Relaxed structures from a DFT study of interstitial Cl in amorphous In-Ga-Zn oxide (In:Ga:Zn = 3:2:1)

They can include metastable forms and reference structures, such as a clean host or a free molecule. Learned potentials proposed many of the starting structures, and made any amorphous part.

A periodic cell (ClGa24In36O102Zn12, charge -1), relaxed in r2SCAN:
175
Lattice="13.0751 0 0 0 13.0751 0 0 0 13.0751" pbc="T T T"
O 10.131 2.886 0.073
O 11.7 0.362 0.401
In 8.221 1.953 0.45
In 7.783 7.386 0.365
O 6.069 2.389 0.72
In 12.206 2.357 0.66
Zn 12.573 7.42 0.735
O 1.112 1.19 0.812
In 9.341 4.694 0.822
O 4.18 6.044 0.84
Zn 2.209 2.901 0.876
O 6.002 8.569 0.9
O 1.075 11.584 0.892
O 10.691 11.126 1.077
In 7.13 12.091 1.06
O 0.419 3.845 1.203
O 7.355 5.47 1.251
O 3.167 9.032 1.282
In 5.562 4.407 1.402
O 3.556 13.063 1.539
Ga 4.502 7.708 1.581
In 12.585 10.304 1.589
Ga 9.601 9.606 1.69
O 8.898 0.454 1.767
O 11.159 8.389 1.802
Zn 4.79 1.392 2.066
O 3.818 3.249 2.137
Ga 1.748 12.969 2.121
O 0.558 6.836 2.269
O 8.005 10.706 2.26
O 8.541 3.157 2.437
O 10.835 5.045 2.378
O 8.539 8.031 2.353
In 10.847 12.908 2.365
O 6.331 0.229 2.561
Ga 3.342 10.279 2.689
In 13.016 4.939 2.847
O 11.677 1.99 2.852
O 5.141 10.549 2.949
In 6.768 9.085 3.011
O 12.803 12.55 3.092
In 10.201 6.954 3.193
O 5.367 7.511 3.247
Zn 10.311 3.362 3.344
O 2.348 11.646 3.431
O 1.614 1.289 3.486
In 8.029 0.994 3.626
O 5.628 4.641 3.583
O 0.045 9.711 3.565
O 10.177 10.164 3.583
Zn 7.622 4.414 3.703
O 1.761 4.497 3.749
Ga 3.583 4.24 3.841
In 1.207 7.892 3.831
O 2.942 8.998 3.976
Ga 12.906 1.285 4.081
Zn 8.628 11.202 4.157
O 8.878 5.746 4.308
In 5.417 12.027 4.336
O 9.823 12.928 4.256
O 4.592 0.88 4.383
Ga 5.413 6.304 4.649
Ga 11.483 9.446 4.573
Ga 2.85 1.323 4.797
O 11.425 7.647 4.821
In 0.66 11.5 4.765
O 7.386 2.555 4.896
O 12.257 4.987 4.938
O 7.41 9.758 4.877
O 3.718 5.777 5.036
O 7.287 12.568 5.048
O 10.271 2.753 5.186
O 3.474 3.013 5.323
O 12.628 0.132 5.62
O 0.209 2.55 5.557
Zn 1.412 4.149 5.568
Ga 3.153 9.623 5.682
In 5.473 2.201 5.819
O 1.283 7.4 5.775
O 11.943 10.612 5.942
Ga 11.726 3.537 5.979
O 6.569 6.25 6.032
O 4.345 11.072 5.96
O 2.235 0.317 6.188
Ga 8.72 2.667 6.241
In 10.709 12.532 6.158
In 8.683 6.343 6.295
O 1.606 10.402 6.287
In 12.533 6.534 6.425
O 4.047 8.326 6.59
Ga 8.098 9.714 6.559
O 8.619 4.304 6.938
O 9.096 8.289 6.928
O 9.21 11.222 6.917
Zn 0.628 1.113 6.99
In 2.922 6.507 6.973
O 8.949 1.056 7.082
O 5.572 0.396 7.201
O 1.139 5.119 7.186
In 7.467 12.531 7.205
O 6.114 3.081 7.524
O 10.605 6.248 7.499
In 3.573 12.447 7.468
Zn 6.285 5.059 7.668
In 0.07 10.007 7.679
O 6.827 10.507 7.652
O 11.622 3.724 7.769
In 5.068 9.55 7.897
O 4.389 5.401 8.084
O 12.801 7.918 8.052
O 11.067 12.908 8.239
In 10.581 8.058 8.58
In 9.723 4.602 8.69
O 0.49 1.724 8.759
In 0.384 3.884 8.796
O 7.745 5.913 8.766
O 3.611 10.779 8.773
O 0.869 11.695 8.786
O 2.617 7.404 8.945
O 11.405 10.009 8.886
Zn 9.929 11.27 8.916
O 3.534 0.762 9.004
Ga 9.713 0.994 8.992
In 5.443 1.672 8.965
O 5.633 8.014 9.172
O 8.377 12.68 9.271
O 9.44 2.691 9.473
O 2.354 3.618 9.492
Ga 3.93 4.525 9.612
In 12.627 0.083 9.775
Ga 7.308 7.364 9.752
O 8.852 8.436 9.755
In 0.775 7.295 9.945
Ga 2.136 10.915 9.907
Ga 4.082 7.482 10.052
O 5.009 3.217 10.26
O 0.268 5.331 10.278
In 2.396 1.796 10.404
O 1.037 9.413 10.366
O 10.46 4.902 10.563
O 11.583 7.753 10.614
O 6.045 0.661 10.713
O 10.748 0.776 10.675
Ga 7.321 12.465 10.824
O 4.166 5.849 10.926
O 7.109 10.625 10.879
O 9.982 10.753 10.941
In 12.046 9.78 11.045
Zn 10.658 2.924 11.082
O 1.117 0.402 11.161
Ga 8.607 9.532 11.237
O 3.981 8.716 11.43
O 6.992 7.862 11.521
O 12.381 11.744 11.547
Ga 10.928 6.296 11.581
O 2.712 11.157 11.646
O 12.572 3.002 11.707
Cl 7.647 3.675 11.722
Zn 5.426 2.258 11.892
O 1.777 7.139 12.033
Ga 0.362 4.605 12.059
In 5.706 9.581 12.087
O 3.596 1.565 12.15
In 10.375 12.399 12.208
O 2.19 4.256 12.433
Ga 3.042 5.871 12.414
In 2.109 9.206 12.427
O 8.238 12.972 12.412
In 3.787 12.645 12.598
Ga 0.39 12.842 12.737
O 12.254 5.851 12.782
O 9.565 6.437 12.834
O 5.538 11.533 12.916
O 0.005 9.155 12.97
O 8.761 9.289 13.045

A periodic cell (ClGa24In36O102Zn12, charge -1), relaxed in HSE06:
175
Lattice="13.0751 0 0 0 13.0751 0 0 0 13.0751" pbc="T T T"
O 10.122 2.907 0.098
O 11.689 0.375 0.392
In 7.789 7.38 0.355
In 8.22 1.976 0.488
O 6.066 2.417 0.724
In 12.186 2.365 0.663
O 1.108 1.213 0.815
O 4.182 6.049 0.844
Zn 12.574 7.43 0.757
In 9.347 4.708 0.853
O 6.008 8.562 0.895
O 1.064 11.616 0.877
Zn 2.134 2.981 1.008
O 10.697 11.133 1.088
In 7.136 12.093 1.05
O 7.343 5.467 1.199
O 0.351 3.829 1.306
O 3.173 9.03 1.283
In 5.558 4.418 1.41
O 3.553 -0.001 1.528
Ga 4.51 7.711 1.578
In 12.591 10.334 1.573
Ga 9.606 9.598 1.684
O 8.895 0.484 1.788
O 11.149 8.381 1.81
Zn 4.796 1.4 2.038
Ga 1.751 12.977 2.104
O 3.816 3.271 2.159
O 8.001 10.705 2.24
O 0.559 6.85 2.299
O 8.528 8.026 2.341
O 8.547 3.203 2.428
O 10.823 5.069 2.417
In 10.839 12.917 2.36
O 6.337 0.225 2.543
Ga 3.341 10.261 2.698
O 11.653 1.95 2.861
In 13.002 4.98 2.895
In 6.772 9.085 2.998
O 5.135 10.54 2.959
O 12.783 12.534 3.083
In 10.176 6.971 3.211
O 5.363 7.526 3.247
Zn 10.314 3.342 3.34
O 2.329 11.631 3.401
O 1.611 1.266 3.495
O 0.033 9.713 3.541
In 8.017 0.953 3.646
O 5.641 4.661 3.574
O 10.159 10.132 3.577
Zn 7.631 4.426 3.716
O 1.766 4.499 3.751
Ga 3.585 4.248 3.864
In 1.194 7.913 3.853
O 2.927 9.001 3.994
Ga 12.902 1.268 4.075
Zn 8.625 11.178 4.149
O 8.854 5.786 4.333
In 5.409 12.021 4.326
O 9.821 12.905 4.26
O 4.601 0.864 4.385
Ga 11.481 9.437 4.549
Ga 5.416 6.311 4.642
In 0.653 11.487 4.733
Ga 2.862 1.319 4.791
O 11.433 7.645 4.815
O 7.395 2.53 4.886
O 7.419 9.729 4.862
O 12.282 4.983 4.972
O 7.275 12.54 5.039
O 3.731 5.778 5.051
O 10.267 2.764 5.195
O 3.509 2.997 5.308
O 0.194 2.536 5.547
O 12.639 0.106 5.604
Zn 1.369 4.165 5.558
Ga 3.146 9.642 5.695
In 5.483 2.187 5.807
O 1.273 7.363 5.771
O 11.93 10.598 5.923
O 4.327 11.091 5.942
Ga 11.723 3.526 5.988
O 6.554 6.25 6.035
In 10.725 12.494 6.14
O 2.267 0.328 6.194
Ga 8.712 2.671 6.244
In 8.655 6.346 6.325
O 1.569 10.386 6.257
In 12.526 6.539 6.443
Ga 8.084 9.706 6.549
O 4.019 8.351 6.622
O 8.652 4.307 6.941
O 9.199 11.216 6.893
Zn 0.643 1.097 6.97
In 2.922 6.509 6.983
O 9.065 8.283 6.955
O 8.918 1.066 7.094
O 5.604 0.402 7.194
O 1.163 5.111 7.197
In 7.478 12.522 7.195
O 6.12 3.084 7.494
O 10.606 6.271 7.508
In 3.62 12.467 7.453
O 6.801 10.504 7.622
Zn 6.256 5.067 7.675
In 0.048 10.011 7.661
O 11.656 3.759 7.768
In 5.059 9.543 7.928
O 4.361 5.389 8.103
O 12.802 7.931 8.05
O 11.071 12.912 8.206
In 10.571 8.062 8.591
O 0.489 1.718 8.736
In 9.757 4.605 8.679
In 0.418 3.872 8.786
O 7.734 5.922 8.755
O 3.601 10.798 8.753
O 0.841 11.671 8.796
In 5.475 1.694 8.946
O 11.395 10.001 8.876
Zn 9.941 11.277 8.91
O 3.57 0.794 8.956
Ga 9.72 0.99 8.974
O 2.618 7.399 8.957
O 5.621 8.011 9.19
O 8.41 12.654 9.261
O 9.495 2.693 9.45
O 2.342 3.602 9.576
Ga 3.92 4.513 9.632
In 12.626 0.09 9.761
Ga 7.307 7.363 9.755
O 8.853 8.426 9.774
In 0.775 7.299 9.934
Ga 2.128 10.898 9.894
Ga 4.072 7.474 10.075
O 5.033 3.225 10.243
O 0.271 5.337 10.249
In 2.433 1.746 10.39
O 1.036 9.402 10.37
O 10.443 4.931 10.557
O 11.581 7.768 10.618
O 6.126 0.677 10.652
O 10.753 0.754 10.652
Ga 7.36 12.46 10.819
O 4.143 5.84 10.944
O 7.128 10.623 10.892
In 12.062 9.787 11.04
O 10.006 10.744 10.954
Zn 10.641 2.947 11.09
O 1.088 0.434 11.151
Ga 8.629 9.535 11.242
O 3.994 8.734 11.43
O 6.987 7.846 11.524
O 12.386 11.747 11.546
Ga 10.925 6.309 11.585
O 2.693 11.15 11.635
O 12.541 3.031 11.735
Cl 7.671 3.598 11.706
Zn 5.465 2.226 11.862
Ga 0.347 4.625 12.017
O 1.793 7.153 12.013
O 3.669 1.466 12.066
In 5.729 9.567 12.087
In 10.389 12.401 12.195
Ga 3.027 5.873 12.434
In 2.115 9.201 12.421
O 8.253 12.954 12.427
O 2.134 4.29 12.514
In 3.788 12.593 12.615
Ga 0.381 12.872 12.729
O 12.271 5.877 12.766
O 9.569 6.424 12.842
O 5.549 11.514 12.916
O 0.021 9.167 12.984
O 8.775 9.268 13.04
